Relaxed structures: amorphous Hf72Si18Lu10 oxynitride with 11% N

A learned potential made each cell by melting and quenching, and DFT then relaxed it at 0 K.

A cell of the glass, with its volume free (Hf25Lu3N7O56Si6), relaxed in r2SCAN+rVV10:
97
Lattice="10.6011 0 0 0 10.6011 0 0 0 10.6011" pbc="T T T"
O 5.317 8.997 0.115
O 9.674 0.832 0.246
O 9.983 5.709 0.169
O 10.579 8.293 0.202
O 7.487 5.736 0.518
O 5.445 4.004 0.557
Si 5.878 5.588 0.772
O 3.273 2.198 0.882
O 10.264 3.455 0.902
O 8.214 8.294 0.92
Hf 6.931 9.874 0.925
Hf 4.184 7.822 1.487
Hf 2.455 0.549 1.589
O 5.869 0.851 1.756
Lu 1.735 3.695 1.776
Hf 9.072 4.994 1.937
O 7.786 3.161 2.026
Hf 9.492 1.912 2.149
O 3.697 9.7 2.066
Hf 5.854 2.781 2.224
Hf 9.91 8.677 2.192
O 0.908 1.62 2.331
N 5.457 6.266 2.287
O 8.626 10.538 2.4
O 10.357 6.728 2.645
O 2.82 6.977 2.692
O 6.038 8.898 2.66
O 0.925 9.607 3.013
O 4.271 3.783 3.111
O 10.075 3.751 3.251
O 7.938 5.639 3.405
O 3.198 1.119 3.521
Hf 5.032 10.524 3.583
O 2.072 4.686 3.702
Hf 3.998 5.722 3.807
Hf 6.927 7.237 3.784
O 8.652 8.503 3.841
O 5.534 1.953 4.1
O 8.963 1.683 4.2
Hf 1.046 6.384 4.224
Hf 1.775 0.013 4.652
O 3.612 9.524 4.711
Hf 8.522 10.354 4.652
Hf 3.722 2.691 4.82
N 5.328 6.886 4.941
O 6.546 10.318 4.948
Hf 9.606 3.329 5.229
O 2.709 6.819 5.229
O 1.762 2.029 5.419
O 0.031 5.08 5.367
O 10.44 10.458 5.458
O 4.148 4.465 5.787
O 0.156 7.56 5.805
Hf 4.117 8.007 5.959
O 8.212 4.36 6.116
O 7.899 7.076 6.089
O 4.269 1.067 6.196
N 1.972 10.215 6.725
Hf 9.552 6.023 6.788
O 8.344 9.641 6.801
O 7.882 1.723 7.035
O 6.008 8.671 7.03
Lu 6.176 0.403 7.069
O 10.351 3.094 7.133
Hf 0.089 9.137 7.095
Si 4.357 5.232 7.263
Si 7.642 8.177 7.263
Si 3.362 0.293 7.376
Hf 1.041 1.66 7.381
N 3.868 6.846 7.739
Hf 7.295 3.643 7.869
O 5.82 5.003 7.861
O 9.328 7.817 8.066
O 3.249 4.446 8.207
O 0.554 5.535 8.232
O 4.314 9.89 8.183
O 2.898 1.577 8.27
N 10.423 0.25 8.401
O 5.729 2.302 8.374
O 8.63 5.338 8.522
O 1.312 8.199 8.564
O 7.111 7.648 8.815
Hf 8.537 1.075 8.876
Hf 5.153 8.074 8.938
Hf 2.246 6.088 9.082
N 8.442 2.959 9.44
O 0.846 2.313 9.481
Hf 10.166 4.055 9.498
Lu 4.069 3.006 9.584
O 7.145 10.49 9.589
Si 0.421 0.764 9.926
Hf 8.799 7.047 9.958
Si 1.404 8.713 10.108
O 4.942 6.491 10.36
O 2.688 7.76 10.53
N 1.651 10.349 10.466
O 2.167 4.773 10.562

A cell of the glass, with its volume free (Hf25Lu3N7O58Si7), relaxed in r2SCAN+rVV10:
100
Lattice="10.8146 0 0 0 10.8146 0 0 0 10.8146" pbc="T T T"
O 3.579 0.793 0.04
O 8.073 6.984 0.106
O 3.503 9.159 0.113
Hf 6.776 1.38 0.2
Hf 1.289 5.032 0.152
O 1.286 10.204 0.389
O 5.144 2.805 0.508
Si 3.563 2.343 0.597
Hf 9.604 3.05 0.591
Hf 0.666 8.236 0.699
O 5.613 7.628 0.885
O 4.203 5.424 1.053
O 9.538 8.681 1.296
O 7.693 2.681 1.51
O 0.177 6.383 1.503
O 6.297 10.715 1.487
Hf 2.889 10.369 1.647
O 0.616 3.822 1.715
Si 5.121 6.445 1.849
O 10.14 1.597 1.858
O 2.824 1.87 2.017
Hf 8.515 7.042 2.066
O 2.175 8.331 2.213
O 8.919 4.986 2.53
O 6.443 5.756 2.613
Hf 0.938 1.999 2.862
Hf 7.148 3.801 3.044
O 7.127 8.093 3.063
O 4.348 7.07 3.186
O 1.309 10.677 3.199
Hf 0.128 5.304 3.289
Hf 6.199 9.941 3.348
O 4.099 10.171 3.289
O 5.298 3.37 3.434
Si 2.728 7.425 3.469
O 1.937 6.04 3.574
O 9.847 7.289 3.7
O 6.219 0.999 4.091
N 0.616 3.48 4.307
Lu 10.192 10.006 4.306
O 8.032 10.08 4.543
O 2.359 1.653 4.628
O 8.017 3.164 4.734
Hf 6.119 6.906 4.685
Hf 4.591 2.161 4.815
O 2.662 8.298 4.804
O 9.765 1.232 4.897
Hf 2.61 10.283 4.906
O 10.15 5.463 5.33
Si 9.383 6.933 5.268
Si 1.842 3.03 5.429
O 5.799 8.674 5.367
Hf 7.681 1.032 5.495
Hf 9.796 3.197 5.734
O 5.473 5.317 5.745
N 7.801 6.873 5.736
N 3.352 3.614 5.758
O 4.117 0.338 5.864
O 9.783 8.397 5.947
O 0.879 10.111 5.906
O 5.941 2.239 6.39
Si 4.181 4.821 6.584
O 0.841 2.856 6.743
O 3.226 6.107 6.769
Hf 7.566 8.724 6.9
O 6.766 10.594 6.874
O 8.719 1.798 7.194
O 9.059 4.198 7.387
O 0.42 6.98 7.538
Hf 0.141 9.098 7.588
Hf 5.055 0.632 7.663
O 4.608 4.13 8.034
Lu 7.079 3.332 8.087
N 9.031 9.754 8.074
O 2.176 8.788 8.224
O 3.145 1.172 8.291
Hf 2.287 6.776 8.323
Hf 10.226 5.408 8.354
O 0.618 0.166 8.575
O 8.808 6.732 8.573
Lu 1.684 2.612 8.73
O 4.552 9.832 8.708
O 1.405 4.875 8.77
Hf 9.47 0.913 8.88
N 6.824 8.084 8.916
O 6.053 1.624 9.108
O 4.144 6.539 9.326
Hf 2.537 10.388 9.414
Si 7.432 6.499 9.453
N 6.695 5.023 9.57
O 10.62 8.493 9.699
O 10.785 2.204 9.949
O 8.302 2.479 9.872
Hf 4.956 8.24 9.912
Hf 4.725 4.644 10.02
Hf 8.691 8.886 10.017
O 10.164 4.801 10.312
O 8.333 0.02 10.407
O 1.769 6.883 10.394
N 2.765 3.523 10.519

A cell of the glass, with its volume free (Hf25Lu5N7O59Si6), relaxed in r2SCAN+rVV10:
102
Lattice="10.9401 0 0 0 10.9401 0 0 0 10.9401" pbc="T T T"
Hf 7.735 0.834 0.329
O 5.778 4.846 0.401
O 5.791 1.193 0.505
Lu 2.545 1.537 0.498
Hf 7.698 4.55 0.949
Lu 4.933 6.826 0.862
Hf 8.064 8.076 1.039
O 4.038 3.004 1.065
Hf 0.375 4.859 1.139
O 8.395 10.043 1.208
O 1.294 3.147 1.384
O 2.223 10.507 1.48
O 9.568 3.826 1.713
Si 3.589 9.611 1.682
O 6.242 8.335 1.942
O 2.187 5.499 2.01
O 8.017 6.213 2.082
N 3.444 8.066 2.292
O 7.56 1.093 2.42
Lu 5.293 1.779 2.575
O 7.01 3.462 2.624
O 10.81 6.329 2.573
O 4.614 10.441 2.719
Hf 2.869 3.703 2.836
O 2.865 1.679 2.861
O 10.044 0.831 2.998
O 8.933 8.426 2.974
O 5.215 6.11 3.051
Hf 1.752 7.26 3.075
Hf 8.874 2.547 3.196
Lu 1.268 0.363 3.329
Hf 8.487 10.385 3.294
O 4.672 3.682 3.632
O 0.719 9.069 3.748
Hf 9.147 6.573 3.823
Hf 5.695 7.874 3.779
Hf 6.311 4.751 4.043
O 8.509 4.536 4.318
O 6.81 9.7 4.539
O 1.942 3.85 4.574
O 5.494 1.381 4.673
O 10.269 2.832 4.776
N 7.258 6.968 4.847
O 7.979 1.767 4.926
N 2.134 6.8 4.965
Hf 4.82 10.537 5.004
O 2.819 10.612 5
Si 10.807 9.051 5.161
N 9.479 10.125 5.229
O 0.694 0.778 5.42
O 9.941 7.689 5.367
O 4.506 8.473 5.399
Si 9.522 4.067 5.538
O 10.519 5.305 5.599
O 6.268 3.982 5.858
Hf 9.677 1.171 6.018
Hf 1.531 5.089 5.956
Hf 7.995 8.621 6.03
Si 1.758 10.825 6.232
Hf 6.409 1.886 6.426
O 1.09 9.27 6.351
Hf 2.993 7.729 6.535
O 5.328 0.087 6.891
O 4.391 2.662 6.906
O 8.909 3.421 6.866
O 7.92 0.479 7.118
O 3.716 5.912 7.115
O 2.442 0.45 7.519
Hf 5.198 4.519 7.542
O 6.681 8.518 7.628
O 1.713 3.95 7.668
O 1.417 6.731 7.72
N 10.437 0.934 7.892
N 9.288 8.641 7.921
Hf 2.927 2.291 8.207
O 6.771 5.603 8.161
O 9.439 5.969 8.252
O 6.541 2.988 8.351
O 3.557 8.786 8.361
Hf 8.976 10.565 8.589
Lu 5.421 9.962 8.731
Hf 8.377 4.144 8.775
Hf 7.774 7.197 8.918
Hf 10.718 7.421 8.916
Hf 2.404 5.397 9.039
N 3.94 4.062 9.203
Si 10.652 1.787 9.336
O 10.032 3.273 9.44
O 3.994 1.426 9.679
O 1.296 1.877 9.721
O 7.25 10.62 9.685
O 1.317 8.562 9.842
Si 2.914 8.454 9.852
O 3.395 6.898 10.151
O 9.658 0.825 10.313
O 8.272 5.491 10.3
O 0.783 5.614 10.261
Hf 5.317 2.976 10.417
O 9.355 7.8 10.425
O 6.6 7.709 10.478
O 7.566 2.885 10.655
O 3.914 9.358 10.893

A cell of the glass, with its volume free (Hf25Lu3N7O56Si6), relaxed in r2SCAN+rVV10:
97
Lattice="10.5044 0 0 0 10.5044 0 0 0 10.5044" pbc="T T T"
O 5.824 1.212 0.199
O 1.16 8.812 0.188
Hf 2.77 7.542 0.334
O 9.914 10.447 0.807
N 3.477 2.585 0.888
N 7.8 3.004 1.048
O 4.096 6.014 0.981
Lu 7.976 7.454 0.987
O 7.051 9.549 0.968
Hf 7.991 0.904 1.101
O 3.931 9.6 1.083
O 0.094 4.499 1.333
Hf 5.55 2.885 1.496
Si 0.228 9.204 1.489
O 9.874 7.903 1.897
O 6.245 5.158 2.198
O 5.911 7.617 2.164
Si 5.022 6.247 2.252
O 1.987 7.286 2.349
Hf 5.461 9.625 2.429
O 8.748 5.766 2.501
Hf 9.32 3.319 2.551
O 6.209 1.033 2.658
O 0.634 2.303 2.718
Hf 2.611 2.802 2.734
O 1.018 9.767 2.793
O 8.83 1.36 2.929
Hf 0.591 5.868 2.871
Si 7.456 5.34 3.344
N 4.625 3.122 3.429
O 2.208 4.644 3.355
O 4.347 6.25 3.723
O 3.978 8.944 3.783
O 2.6 1.118 4.044
N 7.675 3.832 4.012
Hf 2.039 8.433 4.045
Lu 0.099 0.786 4.136
O 10.268 4.355 4.186
Hf 6.425 2.261 4.39
O 6.415 9.203 4.352
O 7.068 6.357 4.558
O 0.728 6.921 4.59
O 9.013 9.626 4.797
Hf 5.181 7.711 4.991
Lu 3.871 4.554 5.135
Si 3.429 1.256 5.407
O 0.908 9.531 5.391
O 5.044 0.952 5.534
O 7.842 1.475 5.697
Si 0.002 3.891 5.738
O 0.406 2.299 5.975
N 5.734 3.475 5.97
O 2.776 7.651 5.956
Hf 7.369 9.978 5.985
Hf 7.155 4.829 6.085
Si 9.966 9.235 6.086
O 3.176 2.708 6.162
O 5.284 6.053 6.196
O 1.233 4.824 6.309
O 9.065 4.034 6.513
O 9.646 7.643 6.496
O 2.786 0.38 6.615
Hf 1.03 6.828 6.677
O 4.917 8.567 6.779
N 9.333 10.224 7.268
Hf 5.399 2.082 7.436
O 7.294 8.47 7.441
O 6.74 0.535 7.644
Hf 8.746 1.782 7.737
Hf 1.904 1.98 7.841
Hf 3.157 9.153 7.758
O 1.107 8.657 7.906
O 7.194 5.638 7.987
Hf 5.251 6.835 8.142
O 7.018 2.94 8.226
O 4.204 5.125 8.317
O 10.466 6.163 8.343
Hf 8.612 7.103 8.347
O 0.134 1.42 8.531
O 3.867 2.308 8.733
O 4.79 10.144 8.861
O 1.671 3.593 9.047
N 3.61 7.686 9.048
O 2.209 0.258 9.123
O 9.322 3.425 9.139
Hf 10.492 9.99 9.149
Hf 6.806 9.672 9.218
O 8.307 0.668 9.549
O 6.535 7.591 9.64
O 8.949 8.57 9.647
Hf 7.523 4.136 9.793
Hf 0.166 4.78 9.81
Hf 3.47 4.321 9.918
O 8.66 5.831 10.157
Hf 3.865 0.742 10.315
O 1.938 5.77 10.322
O 5.547 4.104 10.357

A cell of the glass, with its volume free (Hf25Lu3N7O56Si6), relaxed in r2SCAN+rVV10:
97
Lattice="10.683 0 0 0 10.683 0 0 0 10.683" pbc="T T T"
O 3.282 3.996 0.004
O 3.645 6.929 0.071
O 5.729 2.065 0.312
Hf 8.507 3.781 0.35
Hf 4.69 8.839 0.272
Hf 1.756 7.735 0.421
Hf 7.334 0.705 0.839
O 2.657 1.192 0.754
Hf 9.685 9.198 0.79
Hf 1.591 2.941 1.014
O 10.515 4.075 1.238
O 5.622 10.278 1.415
Hf 7.143 6.566 1.48
Hf 3.646 5.337 1.668
O 5.625 5.293 1.687
O 1.772 6.183 1.698
O 8.748 7.777 1.915
N 0.779 8.77 1.918
O 0.582 1.441 2.019
Lu 4.439 1.914 2.031
O 7.886 2.558 2.011
O 3.465 8.647 2.117
O 8.516 5.109 2.19
Hf 1.99 10.464 2.173
N 8.743 10.489 2.207
O 2.958 3.529 2.407
Si 9.97 4.622 2.727
O 6.27 8.012 2.691
O 3.662 0.302 3.198
Hf 10.018 1.037 3.544
O 5.819 2.077 3.526
Hf 8.026 8.913 3.457
Hf 4.832 9.378 3.54
Si 7.261 2.721 3.578
O 10.014 3.226 3.584
Lu 1.462 7.243 3.582
O 0.019 5.591 3.812
O 3.413 6.128 3.775
O 1.117 10.652 3.997
O 7.273 4.195 4.229
O 6.605 9.988 4.425
O 8.179 1.696 4.514
O 9.275 9.93 4.826
O 8.506 7.372 4.939
O 5.704 6.465 5.06
Si 4.254 5.77 5.152
O 3.81 8.921 5.167
O 0.101 1.703 5.408
O 4.472 4.17 5.387
Hf 0.061 3.722 5.515
O 1.99 4.095 5.457
Hf 7.447 5.658 5.528
N 1.015 8.457 5.697
Hf 7.838 0.222 5.961
Hf 1.569 0.451 5.964
N 3.253 1.636 6.098
Si 3.268 3.354 6.179
O 8.97 4.362 6.302
Hf 9.733 8.313 6.277
O 3.484 6.39 6.523
Hf 2.697 8.271 6.702
O 6.23 10.326 7.009
O 6.731 4.922 7.249
O 8.577 1.559 7.335
O 0.532 3.27 7.382
Hf 4.566 0.707 7.484
N 8.79 9.691 7.467
O 9.982 6.858 7.639
O 2.874 10.11 7.584
O 7.113 7.401 7.708
O 0.627 0.47 7.845
O 5.909 2.266 7.824
Hf 7.851 3.328 7.79
O 3.457 3.764 7.771
O 1.808 7.526 8.532
Hf 6.991 9.149 8.58
Lu 3.069 5.625 8.719
Hf 9.483 0.449 8.89
Si 0.365 3.746 8.87
Si 0.33 6.736 8.853
O 3.707 1.485 9.103
O 9.416 3.841 9.11
Hf 6.766 5.973 9.056
O 5.122 9.728 9.201
N 0.958 5.248 9.307
O 5.014 5.256 9.33
Hf 1.996 0.435 9.428
Hf 4.926 3.17 9.461
O 6.988 3.837 9.589
O 0.97 2.488 9.78
N 8.13 9.954 10.148
O 10.563 7.623 10.182
O 8.596 1.813 10.286
O 0.192 10.493 10.312
O 6.328 7.615 10.427
O 8.139 5.784 10.527
O 2.72 9.483 10.47

A cell of the glass, with its volume free (Hf25Lu3N7O58Si7), relaxed in r2SCAN+rVV10:
100
Lattice="10.9222 0 0 0 10.9222 0 0 0 10.9222" pbc="T T T"
Hf 0.257 3.181 0.088
O 1.417 4.896 0.088
O 8.892 2.277 0.159
O 3.548 9.761 0.434
O 4.301 4.702 0.607
O 2.484 1.357 1.027
Lu 4.347 2.294 1.024
O 9.869 4.655 0.978
O 8.5 7.063 1.071
O 7.959 9.597 1.14
Si 5.036 10.021 1.138
Hf 8.081 3.664 1.276
Hf 2.237 6.249 1.293
O 0.866 10.301 1.342
O 5.485 8.567 1.627
N 0.692 7.441 1.9
N 5.158 0.459 2.091
O 0.342 2.429 2.067
O 6.243 3.064 2.135
O 6.718 5.884 2.343
Hf 9.906 6.256 2.343
Si 0.51 9.047 2.334
Hf 7.265 8.037 2.399
Hf 5.028 4.93 2.489
Hf 1.524 0.848 2.712
O 3.617 3.349 2.798
O 3.53 6.281 2.834
O 8.515 1.604 2.985
O 9.976 9.407 2.951
O 8.673 4.346 3.242
Hf 6.479 1.353 3.344
O 0.261 5.084 3.427
O 1.637 9.602 3.496
Hf 10.262 3.132 3.717
O 8.684 7.161 3.72
O 7.163 9.794 3.779
O 10.861 0.928 4.15
Hf 9.074 10.772 4.073
O 5.893 7.449 4.17
O 2.572 1.216 4.356
O 5.199 4.883 4.498
Lu 7.332 5.618 4.562
O 1.31 3.317 4.666
O 5.403 2.208 4.822
Hf 3.525 3.117 4.767
Hf 3.92 6.654 4.904
O 3.839 9.169 4.91
Si 2.187 9.015 4.964
O 7.564 0.84 5.239
N 1.883 7.369 5.151
Hf 1.02 5.441 5.321
Hf 5.875 9.093 5.261
O 2.997 4.974 5.506
O 10.078 2.784 5.697
O 9.935 5.912 5.718
O 9.684 9.684 5.74
Hf 1.007 1.657 5.855
O 1.418 10.094 6.027
O 7.484 4.144 6.108
Hf 6.886 2.281 6.415
O 7.334 7.891 6.385
O 2.748 2.321 6.643
O 4.808 7.305 6.559
Hf 9.301 7.57 6.579
Si 10.878 9.99 6.864
O 0.794 4.533 7.151
O 5.865 9.813 7.186
Lu 9.472 4.226 7.279
O 10.795 0.616 7.416
O 5.4 1.641 7.608
N 10.617 8.65 7.804
O 8.249 2.354 7.87
Hf 5.943 7.809 8.034
O 8.906 6.27 8.062
Hf 3.589 2.472 8.461
N 3.807 4.573 8.51
O 1.479 6.773 8.66
Hf 1.827 4.871 8.845
Hf 5.201 10.881 8.75
O 6.372 6.184 9.017
N 3.367 0.488 9.101
O 4.448 8.751 9.106
O 10.264 3.536 9.231
Si 0.498 7.968 9.153
Hf 9.361 1.513 9.27
O 8.216 10.83 9.528
O 1.948 2.872 9.61
O 7.436 8.378 9.667
Hf 5.329 4.647 9.842
N 1.633 9.086 9.789
O 5.202 2.63 9.981
Hf 8.372 6.531 10.033
O 10.249 7.331 10.089
O 0.155 1.152 10.247
Si 3.201 8.595 10.173
Hf 1.828 0.14 10.428
Si 7.566 9.771 10.544
O 5.97 10.378 10.634
O 7.383 4.715 10.676
O 3.302 7.154 10.878
